Relaxed structures: Cr(110) on N-ended TaN(10−12) (tungsten carbide structure)

The metal film is strained to fit the substrate, and the learned potential PET-MAD placed it. DFT then relaxed the substrate's upper half and the film's two nearest planes, with the rest of the film rigid.

The strained film alone (32 Cr atoms), relaxed in r2SCAN+rVV10:
32
Lattice="5.2145 2.6183 0 -3.9441 7.8549 0 0 0 26.4983" pbc="T T F"
Cr -0.342 1.05 15.846
Cr 2.265 2.36 15.846
Cr -0.025 3.669 15.846
Cr -2.314 4.978 15.846
Cr 2.583 4.978 15.846
Cr 0.293 6.287 15.846
Cr -1.997 7.596 15.846
Cr 0.611 8.905 15.846
Cr 0.961 1.705 17.904
Cr -1.329 3.014 17.904
Cr 3.568 3.014 17.904
Cr 1.279 4.323 17.904
Cr -1.011 5.632 17.904
Cr -3.3 6.941 17.904
Cr 1.596 6.941 17.904
Cr -0.693 8.251 17.904
Cr -0.343 1.05 19.97
Cr 2.265 2.36 19.97
Cr -0.025 3.669 19.97
Cr -2.315 4.978 19.97
Cr 2.582 4.978 19.97
Cr 0.293 6.287 19.97
Cr -1.997 7.596 19.97
Cr 0.61 8.905 19.97
Cr 0.961 1.705 22.052
Cr -1.329 3.014 22.052
Cr 3.568 3.014 22.052
Cr 1.279 4.323 22.052
Cr -1.011 5.632 22.052
Cr -3.301 6.941 22.052
Cr 1.596 6.941 22.052
Cr -0.693 8.251 22.052

The substrate's slab alone (21 N and 21 Ta atoms), relaxed in r2SCAN+rVV10:
42
Lattice="5.2145 2.6183 0 -3.9441 7.8549 0 0 0 26.4983" pbc="T T F"
Ta -1.208 2.67 5.5
Ta -2.522 5.289 5.5
Ta -3.837 7.907 5.5
N 0.755 2.019 6.297
N -0.56 4.637 6.297
N -1.874 7.255 6.297
Ta 2.724 3.007 6.587
Ta 1.409 5.625 6.587
Ta 0.094 8.243 6.587
N 4.684 2.351 7.479
N 3.369 4.969 7.479
N 2.054 7.588 7.479
Ta 1.413 0.71 7.897
Ta 0.099 3.328 7.897
Ta -1.216 5.946 7.897
N 2.048 2.667 8.696
N 0.733 5.286 8.696
N -0.582 7.904 8.696
Ta 3.988 3.642 9.161
Ta 2.674 6.26 9.161
Ta 1.359 8.879 9.161
N 0.711 0.358 10.018
N -0.603 2.975 10.018
N -1.918 5.594 10.018
Ta 2.654 1.332 10.376
Ta 1.339 3.951 10.376
Ta 0.025 6.569 10.376
N 3.278 3.285 11.138
N 1.964 5.903 11.141
N 0.649 8.522 11.142
Ta 0.058 1.669 11.772
Ta -1.253 4.288 11.767
Ta -2.568 6.906 11.767
N 1.986 0.998 12.373
N 0.672 3.615 12.373
N -0.643 6.234 12.374
Ta 2.541 4.556 12.88
Ta 1.224 7.172 12.882
Ta -0.088 9.79 12.88
N 4.074 3.684 13.638
N 2.748 6.297 13.65
N 1.435 8.915 13.65
